Relaxed surfaces of Ag3GeO4 (P-43n)

Miller indices refer to the conventional cell with roughly a = 6.1 Å. A slab's termination, or an adsorbate's site, needn't be the most stable one. Unless it was free, the lattice is the bulk crystal's, which may come from another functional.

A (100) slab (12 Ag, 4 Ge and 16 O atoms), relaxed in RPBE with the first 22 atoms held:
32
Lattice="6.2097 0 0 0 6.2097 0 0 0 26.3111" pbc="T T F"
Ag 3.105 0 6.21
O 4.074 1.921 6.383
O 2.136 4.289 6.383
Ag 6.113 1.696 7.415
Ge 3.105 3.105 7.356
Ag 0.097 4.514 7.415
O 1.939 2.146 8.375
O 4.271 4.064 8.375
Ag 3.105 0 9.055
O 5.166 1.044 9.563
O 1.044 5.166 9.563
Ge 0 0 10.607
Ag 1.552 3.105 10.607
Ag 4.657 3.105 10.607
O 1.044 1.044 11.651
O 5.166 5.166 11.651
Ag 3.105 0 12.16
O 4.149 2.061 12.668
O 2.061 4.149 12.668
Ag 0 1.552 13.712
Ge 3.105 3.105 13.712
Ag 0 4.657 13.712
O 2.069 2.013 14.701
O 4.141 4.196 14.701
Ag 3.105 0 15.796
O 5.062 1.06 15.831
O 1.148 5.15 15.831
Ag 1.355 3.072 16.739
Ag 4.854 3.137 16.739
Ge 0 0 16.853
O 1.116 1.125 17.648
O 5.093 5.084 17.648

A (100) slab with N added as an adsorbate (12 Ag, 4 Ge, 1 N and 16 O atoms), relaxed in RPBE with the first 22 atoms held:
33
Lattice="6.2097 0 0 0 6.2097 0 0 0 26.3111" pbc="T T F"
Ag 3.105 0 6.21
O 4.074 1.921 6.383
O 2.136 4.289 6.383
Ag 6.113 1.696 7.415
Ge 3.105 3.105 7.356
Ag 0.097 4.514 7.415
O 1.939 2.146 8.375
O 4.271 4.064 8.375
Ag 3.105 0 9.055
O 5.166 1.044 9.563
O 1.044 5.166 9.563
Ge 0 0 10.607
Ag 1.552 3.105 10.607
Ag 4.657 3.105 10.607
O 1.044 1.044 11.651
O 5.166 5.166 11.651
Ag 3.105 0 12.16
O 4.149 2.061 12.668
O 2.061 4.149 12.668
Ag 0 1.552 13.712
Ge 3.105 3.105 13.712
Ag 0 4.657 13.712
O 1.884 2.313 14.826
O 4.261 3.894 14.879
Ag 4.781 5.977 15.715
O 2.507 0.042 16.336
Ge 1.613 1.538 16.488
O 6.038 1.355 16.554
Ag 4.627 3.062 16.991
Ag 2.163 4.495 17.314
O 2.213 2.502 17.856
N 5.108 3.059 19.087
O 4.903 2.155 19.782

A (100) slab with N added as an adsorbate (12 Ag, 4 Ge, 1 N and 16 O atoms), relaxed in RPBE with the first 23 atoms held:
33
Lattice="6.2097 0 0 0 6.2097 0 0 0 26.3111" pbc="T T F"
O 1.092 1.142 6.134
O 5.118 5.067 6.134
Ge 0 0 6.94
Ag 1.353 3.085 7.045
Ag 4.857 3.125 7.045
Ag 3.105 0 8.023
O 5.058 1.048 7.965
O 1.152 5.162 7.965
O 2.061 2.061 9.055
O 4.149 4.149 9.055
Ag 0 1.552 10.099
Ge 3.105 3.105 10.099
Ag 0 4.657 10.099
O 4.149 2.061 11.143
O 2.061 4.149 11.143
Ag 3.105 0 11.651
O 1.044 1.044 12.16
O 5.166 5.166 12.16
Ge 0 0 13.204
Ag 1.552 3.105 13.204
Ag 4.657 3.105 13.204
O 5.166 1.044 14.248
O 1.044 5.166 14.248
Ag 3.061 0.118 14.515
O 1.93 2.328 15.417
O 4.682 3.647 15.675
Ag 6.147 1.965 16.462
Ge 3.183 3.01 16.539
Ag 5.996 5.159 16.483
N 0.822 0.409 17.425
O 4.021 1.663 17.412
Ag 2.932 6.09 17.507
O 2.371 4.117 17.654

A (100) slab with N added as an adsorbate (12 Ag, 4 Ge, 1 N and 16 O atoms), relaxed in RPBE with the first 23 atoms held:
33
Lattice="6.2097 0 0 0 6.2097 0 0 0 26.3111" pbc="T T F"
O 1.092 1.142 6.134
O 5.118 5.067 6.134
Ge 0 0 6.94
Ag 1.353 3.085 7.045
Ag 4.857 3.125 7.045
Ag 3.105 0 8.023
O 5.058 1.048 7.965
O 1.152 5.162 7.965
O 2.061 2.061 9.055
O 4.149 4.149 9.055
Ag 0 1.552 10.099
Ge 3.105 3.105 10.099
Ag 0 4.657 10.099
O 4.149 2.061 11.143
O 2.061 4.149 11.143
Ag 3.105 0 11.651
O 1.044 1.044 12.16
O 5.166 5.166 12.16
Ge 0 0 13.204
Ag 1.552 3.105 13.204
Ag 4.657 3.105 13.204
O 5.166 1.044 14.248
O 1.044 5.166 14.248
Ag 3.124 6.154 14.549
O 1.99 2.302 15.466
Ag 0.402 0.77 16.136
O 4.038 4.353 16.156
Ge 2.763 3.27 16.714
Ag 5.949 4.308 17.021
O 1.675 4.13 17.885
N 3.436 1.775 17.98
Ag 2.416 6.134 18.008
O 4.602 1.801 18.35

A (100) slab (12 Ag, 4 Ge and 16 O atoms), relaxed in RPBE with the first 23 atoms held:
32
Lattice="6.2097 0 0 0 6.2097 0 0 0 26.3111" pbc="T T F"
O 1.092 1.142 6.134
O 5.118 5.067 6.134
Ge 0 0 6.94
Ag 1.353 3.085 7.045
Ag 4.857 3.125 7.045
Ag 3.105 0 8.023
O 5.058 1.048 7.965
O 1.152 5.162 7.965
O 2.061 2.061 9.055
O 4.149 4.149 9.055
Ag 0 1.552 10.099
Ge 3.105 3.105 10.099
Ag 0 4.657 10.099
O 4.149 2.061 11.143
O 2.061 4.149 11.143
Ag 3.105 0 11.651
O 1.044 1.044 12.16
O 5.166 5.166 12.16
Ge 0 0 13.204
Ag 1.552 3.105 13.204
Ag 4.657 3.105 13.204
O 5.166 1.044 14.248
O 1.044 5.166 14.248
Ag 3.105 0 14.572
O 1.927 2.155 15.412
O 4.283 4.058 15.41
Ag 6.12 1.701 16.391
Ge 3.105 3.107 16.419
Ag 0.091 4.513 16.39
O 4.071 1.917 17.389
O 2.141 4.297 17.39
Ag 3.107 0.002 17.493

A (100) slab with H added as an adsorbate (12 Ag, 4 Ge, 1 H and 16 O atoms), relaxed in RPBE with the first 22 atoms held:
33
Lattice="6.2097 0 0 0 6.2097 0 0 0 26.3111" pbc="T T F"
Ag 3.105 0 6.21
O 4.074 1.921 6.383
O 2.136 4.289 6.383
Ag 6.113 1.696 7.415
Ge 3.105 3.105 7.356
Ag 0.097 4.514 7.415
O 1.939 2.146 8.375
O 4.271 4.064 8.375
Ag 3.105 0 9.055
O 5.166 1.044 9.563
O 1.044 5.166 9.563
Ge 0 0 10.607
Ag 1.552 3.105 10.607
Ag 4.657 3.105 10.607
O 1.044 1.044 11.651
O 5.166 5.166 11.651
Ag 3.105 0 12.16
O 4.149 2.061 12.668
O 2.061 4.149 12.668
Ag 0 1.552 13.712
Ge 3.105 3.105 13.712
Ag 0 4.657 13.712
O 2.078 2.005 14.708
O 4.118 4.187 14.741
Ag 3.094 6.206 15.292
O 5.133 0.993 15.761
O 1.076 5.163 15.913
Ag 4.617 3.069 16.788
Ge 0.085 0.144 16.859
Ag 1.264 3.159 16.851
O 0.995 1.268 17.848
O 5.19 5.248 17.883
H 5.443 5.294 18.82

A (110) slab (18 Ag, 6 Ge and 24 O atoms, net moment 3.9 μB), relaxed in r2SCAN:
48
Lattice="6.0287 0 0 0 8.5259 0 0 0 27.1889" pbc="T T F"
Ag 3.439 2.526 7.845
O 4.107 0.243 7.997
O 1.455 4.162 7.972
Ag 5.974 7.707 8.436
Ag 3.186 5.14 8.579
O 5.17 5.621 9.069
Ge 0.23 4.215 9.214
O 1.959 7.13 9.194
O 5.226 2.778 9.274
Ge 3.042 8.513 9.359
O 2.053 1.451 9.589
Ag 0.013 1.107 10.419
Ag 3.116 3.049 10.68
O 1.004 4.343 10.83
O 4.075 8.389 10.823
Ag 4.275 6.306 11.398
Ag 1.241 6.415 11.399
O 1.022 8.496 12.096
O 4.089 4.3 12.226
Ag 0.057 3.125 12.442
Ag 3.032 0.936 12.623
O 5.039 1.458 13.53
O 2.029 2.794 13.576
Ge 3.011 4.253 13.636
O 5.043 7.057 13.613
Ge 6.025 8.516 13.553
O 2.024 5.721 13.659
Ag 0.018 5.198 14.566
Ag 3.071 7.388 14.747
O 1.075 0.037 14.963
O 4.036 4.233 15.093
Ag 1.26 2.043 15.791
Ag 4.256 2.152 15.789
O 4.018 0.08 16.359
O 1.061 4.126 16.366
Ag 0.101 7.312 16.509
Ag 3.027 5.37 16.77
O 5.067 5.714 17.6
Ge 0.028 4.25 17.83
O 2.212 7.041 17.914
O 4.973 2.867 17.995
Ge 3.245 8.478 17.975
O 2.155 1.358 18.12
Ag 0.172 0.877 18.61
Ag 2.959 3.444 18.753
O 1.093 4.506 19.192
O 4.469 8.425 19.217
Ag 0.424 6.789 19.344

A (100) slab (24 Ag, 8 Ge and 32 O atoms, net moment 6.3 μB), relaxed in r2SCAN with the first 22 atoms held:
64
Lattice="6.0287 0 0 0 12.0575 0 0 0 26.4575" pbc="T T F"
Ge 0 0 11.722
Ag 3.014 1.507 11.722
Ag 3.014 4.522 11.722
Ge 0 6.029 11.722
Ag 3.014 7.536 11.722
Ag 3.014 10.55 11.722
O 5.006 1.023 12.744
O 1.023 5.006 12.744
O 5.006 7.051 12.744
O 1.023 11.035 12.744
Ag 0 3.014 13.229
Ag 0 9.043 13.229
O 1.992 1.992 13.713
O 4.037 4.037 13.713
O 1.992 8.02 13.713
O 4.037 10.066 13.713
Ag 1.507 0 14.736
Ag 4.522 0 14.736
Ge 3.014 3.014 14.736
Ag 1.507 6.029 14.736
Ag 4.522 6.029 14.736
Ge 3.014 9.043 14.736
Ag 0 9.043 7.613
O 1.859 8.074 7.716
O 4.17 10.012 7.716
O 1.87 1.966 7.914
O 4.159 4.063 7.914
Ge 3.014 9.043 8.635
Ge 3.014 3.014 8.698
Ag 1.56 6.067 8.678
Ag 4.469 12.019 8.678
Ag 1.739 0.049 8.754
Ag 4.29 5.98 8.754
O 4.108 1.961 9.714
Ag 0 3.014 9.728
O 1.92 4.068 9.714
O 3.962 7.919 9.654
O 2.067 10.167 9.654
Ag 0 9.043 10.431
O 1.001 1.094 10.77
O 5.028 4.935 10.77
O 0.998 7.11 10.752
O 5.031 10.976 10.752
O 4.087 2.01 15.711
O 1.942 4.019 15.711
O 4.114 8.046 15.685
O 1.914 10.04 15.685
Ag 0 3.014 16.075
O 1.107 1.04 16.737
O 4.922 4.989 16.737
O 1.054 7.046 16.794
Ag 0 9.043 16.816
O 4.975 11.04 16.794
Ag 3.029 7.302 17.667
Ag 3 10.784 17.667
Ge 0.068 0.002 17.787
Ag 3.078 1.465 17.806
Ag 2.951 4.563 17.806
Ge 5.961 6.027 17.787
O 4.934 7.2 18.555
O 1.095 10.887 18.555
O 5.101 1.121 18.727
O 0.927 4.908 18.727
Ag 0 3.014 18.869

A (100) slab (12 Ag, 4 Ge and 16 O atoms, net moment 2.4 μB), relaxed in r2SCAN with the first 13 atoms held:
32
Lattice="6.0287 0 0 0 6.0287 0 0 0 25.9729" pbc="T T F"
O 5.006 1.023 10.699
O 1.023 5.006 10.699
Ge 0 0 11.722
Ag 1.507 3.014 11.722
Ag 4.522 3.014 11.722
O 1.023 1.023 12.744
O 5.006 5.006 12.744
Ag 3.014 0 13.229
O 4.037 1.992 13.713
O 1.992 4.037 13.713
Ag 0 1.507 14.736
Ge 3.014 3.014 14.736
Ag 0 4.522 14.736
Ag 3.014 0 7.604
O 3.972 1.863 7.689
O 2.057 4.166 7.689
Ag 5.979 1.619 8.619
Ge 3.014 3.014 8.635
Ag 0.049 4.41 8.619
O 1.877 2.071 9.636
O 4.152 3.957 9.636
Ag 3.014 0 10.414
O 2.02 1.911 15.683
O 4.009 4.118 15.683
Ag 3.014 0 16.738
O 4.925 1.047 16.742
O 1.103 4.982 16.742
Ag 1.332 2.992 17.663
Ag 4.697 3.037 17.663
Ge 0 0 17.761
O 1.142 1.069 18.514
O 4.887 4.96 18.514

A (210) slab (24 Ag, 8 Ge and 32 O atoms, net moment 6.8 μB), relaxed in r2SCAN with the first 29 atoms held:
64
Lattice="6.0287 0 0 0 13.4806 0 0 0 26.5805" pbc="T T F"
O 1.023 11.242 11.244
O 1.023 2.239 11.292
Ge 3.014 6.74 11.268
O 1.992 8.112 11.726
Ag 3.014 12.133 11.942
O 5.006 9.412 12.159
Ag 0 0.674 12.616
O 4.037 1.805 12.592
Ag 1.507 4.044 12.616
Ag 4.522 4.044 12.616
O 4.037 6.283 12.64
Ag 0 7.414 12.616
Ge 0 10.785 12.616
O 5.006 12.157 13.074
Ag 3.014 9.436 13.29
O 1.992 13.457 13.507
O 1.023 5.85 13.94
Ge 3.014 1.348 13.964
O 1.023 10.327 13.988
O 1.992 2.72 14.422
Ag 3.014 6.74 14.638
O 5.006 4.02 14.855
O 4.037 0.891 15.336
Ag 0 2.022 15.312
Ge 0 5.392 15.312
Ag 0 8.762 15.312
O 4.037 9.894 15.288
Ag 1.507 12.133 15.312
Ag 4.522 12.133 15.312
O 4.037 11.643 7.028
Ag 4.646 0.129 7.737
Ag 5.846 10.767 7.662
O 1.759 10.009 8.019
Ag 1.785 1.281 8.09
O 1.595 12.726 8.102
Ge 2.779 11.44 8.261
O 1.101 3.234 8.579
Ag 3.019 3.804 9.412
O 5.088 1.322 9.473
Ag 4.344 9.344 9.844
O 3.682 11.429 9.807
Ge 0.027 2.75 9.902
O 4.089 7.179 9.937
Ag 1.342 9.104 9.911
Ag -0.001 6.25 10.095
Ag 0.051 12.818 10.076
O 4.959 4.057 10.328
Ag 3.025 1.234 10.589
O 1.898 5.453 10.81
O 4.997 6.796 15.604
Ag 3.006 4.249 15.814
O 1.991 8.073 16.029
O 1.111 4.8 16.516
O 1.003 0.512 16.579
Ge 2.99 9.381 16.672
O 1.813 10.688 17.045
Ag 2.955 1.191 17.39
O 4.893 12.142 17.531
Ag 5.895 10.071 17.725
Ge 5.955 0.062 17.996
O 4.039 9.207 18.034
O 4.855 1.382 18.248
Ag 2.896 12.263 18.448
O 1.063 12.969 19.17

A (211) slab (30 Ag, 10 Ge and 40 O atoms, net moment 8.4 μB), relaxed in r2SCAN with the first 32 atoms held:
80
Lattice="8.5259 0 0 0 10.4421 0 0 0 26.7498" pbc="T T F"
Ag 5.329 0.87 11.112
Ag 3.197 6.091 11.112
O 2.817 2.89 12.122
O 5.709 2.89 12.122
O 2.817 8.111 12.122
O 5.709 8.111 12.122
O 0 1.15 12.166
O 0 6.371 12.166
Ag 1.066 4.351 12.342
Ag 7.46 9.572 12.342
O 4.263 0.031 12.957
Ag 2.131 0.87 12.957
Ge 4.263 3.481 12.957
O 4.263 5.252 12.957
Ag 6.394 6.091 12.957
Ge 4.263 8.702 12.957
Ag 7.46 2.611 13.573
Ag 1.066 7.832 13.573
O 4.263 2.89 14.627
O 1.446 4.631 14.584
O 7.08 4.631 14.584
O 4.263 8.111 14.627
O 1.446 9.852 14.584
O 7.08 9.852 14.584
Ag 5.329 0.87 14.803
Ag 3.197 6.091 14.803
Ge 0 0 15.419
O 0 1.771 15.419
Ag 2.131 2.611 15.419
Ge 0 5.221 15.419
O 0 6.992 15.419
Ag 6.394 7.832 15.419
O 5.426 4.34 7.173
O 3.1 9.561 7.173
O 2.515 4.803 7.362
O 6.011 10.024 7.362
Ag 7.359 5.181 7.761
Ag 1.167 10.402 7.761
Ge 4.082 5.092 8.04
Ge 4.444 10.313 8.04
O 4.157 1.614 8.192
Ag 6.158 2.641 8.21
O 4.369 6.835 8.192
Ag 2.368 7.862 8.21
Ag 1.209 4.197 8.82
Ag 7.317 9.418 8.82
O 1.38 1.15 9.671
O 7.01 1.306 9.679
O 7.146 6.371 9.671
O 1.516 6.527 9.679
O 4.148 4.502 9.768
O 4.378 9.723 9.768
Ag 3.207 2.456 9.931
Ag 5.319 7.677 9.931
Ge 8.488 1.775 10.51
O 0.039 3.548 10.473
Ag 6.338 4.411 10.55
Ge 0.038 6.996 10.51
O 8.487 8.769 10.473
Ag 2.188 9.632 10.55
Ag 5.499 4.166 16.069
Ag 3.027 9.387 16.069
O 3.465 1.105 16.356
O 5.06 6.326 16.356
O 0.052 4.583 17.096
O 8.474 9.804 17.096
Ag 7.379 2.681 17.44
Ag 1.147 7.902 17.44
O 4.191 3.586 17.614
O 4.335 8.807 17.614
Ag 2.188 4.317 17.688
Ag 6.337 9.538 17.688
Ge 4.155 1.813 17.872
Ge 4.371 7.034 17.872
O 5.837 1.31 17.978
O 2.689 6.531 17.978
Ag 1.433 0.459 18.196
Ag 7.093 5.68 18.196
O 2.958 1.528 19.089
O 5.568 6.749 19.089
